Relaxed surfaces of NiAuSb2 (P-3m1)

Miller indices refer to the conventional cell with roughly a = 4.2 Å, c = 5.4 Å. A slab's termination, or an adsorbate's site, needn't be the most stable one. Unless it was free, the lattice is the bulk crystal's, which may come from another functional.

A (10-10) slab (2 Au, 2 Ni and 4 Sb atoms), relaxed in RPBE:
8
Lattice="4.2471 0 0 0 5.5099 0 0 0 20.4101" pbc="T T F"
Sb 0 4.261 7.243
Au 2.124 2.563 8.254
Ni 2.124 5.234 8.535
Sb 0 1.019 9.302
Sb 2.124 4.491 11.108
Ni 0 0.275 11.875
Au 0 2.947 12.156
Sb 2.124 1.249 13.167

A (10-10) slab with C added as an adsorbate (4 Au, 1 C, 4 Ni and 8 Sb atoms), relaxed in RPBE with the first 8 atoms held:
17
Lattice="4.2471 5.5099 0 -4.2471 5.5099 0 0 0 20.4101" pbc="T T F"
Sb 0 4.261 5.993
Sb 0 9.771 5.993
Au -2.124 8.073 7.004
Au 2.124 8.073 7.004
Ni -2.124 5.234 7.285
Ni 2.124 5.234 7.285
Sb 0 1.019 8.052
Sb 0 6.529 8.052
Sb 2.124 4.117 9.666
Sb -2.124 4.595 9.946
Ni 0.28 5.813 10.704
Ni 3.967 5.813 10.704
C 2.124 5.874 11.017
Au 0.009 2.996 11.078
Au -0.009 8.506 11.078
Sb -2.124 6.761 11.977
Sb 2.124 7.4 12.473

A (10-10) slab with C added as an adsorbate (4 Au, 1 C, 4 Ni and 8 Sb atoms), relaxed in RPBE with the first 8 atoms held:
17
Lattice="4.2471 5.5099 0 -4.2471 5.5099 0 0 0 20.4101" pbc="T T F"
Sb 0 4.261 5.993
Sb 0 9.771 5.993
Au -2.124 8.073 7.004
Au 2.124 8.073 7.004
Ni -2.124 5.234 7.285
Ni 2.124 5.234 7.285
Sb 0 1.019 8.052
Sb 0 6.529 8.052
Sb 1.66 4.225 9.625
Sb -1.916 4.38 9.824
Ni -3.822 5.728 10.648
Ni 0.042 5.986 10.604
Au -0.109 2.692 11.112
C 3.141 4.834 11.051
Au 0.017 8.555 11.196
Sb 2.147 6.473 12.147
Sb -1.923 6.768 12.123

A (10-10) slab (4 Au, 4 Ni and 8 Sb atoms), relaxed in RPBE with the first 8 atoms held:
16
Lattice="4.2471 5.5099 0 -4.2471 5.5099 0 0 0 20.4101" pbc="T T F"
Sb 0 4.261 5.993
Sb 0 9.771 5.993
Au -2.124 8.073 7.004
Au 2.124 8.073 7.004
Ni -2.124 5.234 7.285
Ni 2.124 5.234 7.285
Sb 0 1.019 8.052
Sb 0 6.529 8.052
Sb -2.124 4.524 9.866
Sb 2.124 4.522 9.867
Ni 0 0.311 10.626
Ni 0 5.821 10.626
Au -0.002 2.979 10.909
Au 0.002 8.489 10.909
Sb -2.124 6.79 11.915
Sb 2.124 6.789 11.916

A (10-10) slab with CH3 added as an adsorbate (4 Au, 1 C, 3 H, 4 Ni and 8 Sb atoms), relaxed in RPBE with the first 8 atoms held:
20
Lattice="4.2471 5.5099 0 -4.2471 5.5099 0 0 0 20.4101" pbc="T T F"
Sb 0 4.261 5.993
Sb 0 9.771 5.993
Au -2.124 8.073 7.004
Au 2.124 8.073 7.004
Ni -2.124 5.234 7.285
Ni 2.124 5.234 7.285
Sb 0 1.019 8.052
Sb 0 6.529 8.052
Sb 2.124 4.359 9.795
Sb -2.124 4.483 9.824
Ni -0.009 0.202 10.6
Ni 0.009 5.712 10.6
Au 0.061 2.915 10.972
Au -0.061 8.425 10.972
Sb 2.124 6.777 11.725
Sb -2.124 6.644 11.948
C 2.124 6.315 13.885
H 2.124 5.225 14
H 1.221 6.75 14.327
H 3.026 6.75 14.327
